Sn3S2Te4 (P3m1)

Sn3S2Te4 was built from Hf3S2Te4 (P3m1; itself a constructed crystal) by replacing Hf by Sn.

Method
The geometry is from r2SCAN+D3(BJ) (VASP, 500 eV cutoff) under symmetry constraints. Single-point runs followed with the hybrid HSE06+D3(BJ) (VASP). Values from rev-vdW-DF2 (VASP) follow a separate relaxation.

Computing times, on virtual CPUs of a shared Intel Xeon server
Method | k-points | One run
r2SCAN+D3(BJ) (VASP) | 10×10×2 | not given
r2SCAN+D3(BJ) (GPAW) | 10×10×2 | 10 min on 8 CPUs
rev-vdW-DF2 (VASP) | 10×10×2 | not given
MS-PBEl (VASP) | 10×10×2 | not given
r2SCAN+rVV10 (VASP) | 10×10×2 | not given
HSE06+D3(BJ) (VASP) | 10×10×2 | not given
One run is the wall time to compute the 9-atom cell from scratch, at fixed geometry with those k-points, plus any analysis of its bands, orbitals and charges, which differs between methods. HSE06+D3(BJ) (VASP) takes its exact exchange from every second k-point along each axis.

The formation energy's elemental references include the S8 molecule. HSE06+D3(BJ) tends to make a metal's bands too wide and its moments too large, so a GGA is often nearer to measurement. The density of states is a broadened average over interpolated bands, and can be 20% or more from the value at the Fermi level itself.

Properties
Property | Method and value
Formation energy (eV/atom) | r2SCAN+D3(BJ) gives −0.213, rev-vdW-DF2 gives −0.172
Volume per atom (Å³) | r2SCAN+D3(BJ) gives 29.16, rev-vdW-DF2 gives 28.32
Density of states at E_F (states/eV per atom) | r2SCAN+D3(BJ) gives 0.21, HSE06+D3(BJ) gives 0.12, rev-vdW-DF2 gives 0.48

It has no band gap in r2SCAN+D3(BJ), and the states at the Fermi level are mainly Te p. It has none in HSE06+D3(BJ) either.

Structure
data_Sn3S2Te4
_symmetry_space_group_name_H-M 'P3m1'
_symmetry_Int_Tables_number 156
_cell_length_a 3.963
_cell_length_b 3.963
_cell_length_c 19.299
_cell_angle_alpha 90
_cell_angle_beta 90
_cell_angle_gamma 120
loop_
_atom_site_label
_atom_site_fract_x
_atom_site_fract_y
_atom_site_fract_z
S1 0.6667 0.3333 0.0617
S2 0.6667 0.3333 0.7406
Te1 0.3333 0.6667 0.2163
Te2 0.3333 0.6667 0.576
Te3 0.3333 0.6667 0.8973
Te4 0.6667 0.3333 0.4039
Sn1 0 0 0.9889
Sn2 0 0 0.3096
Sn3 0 0 0.6683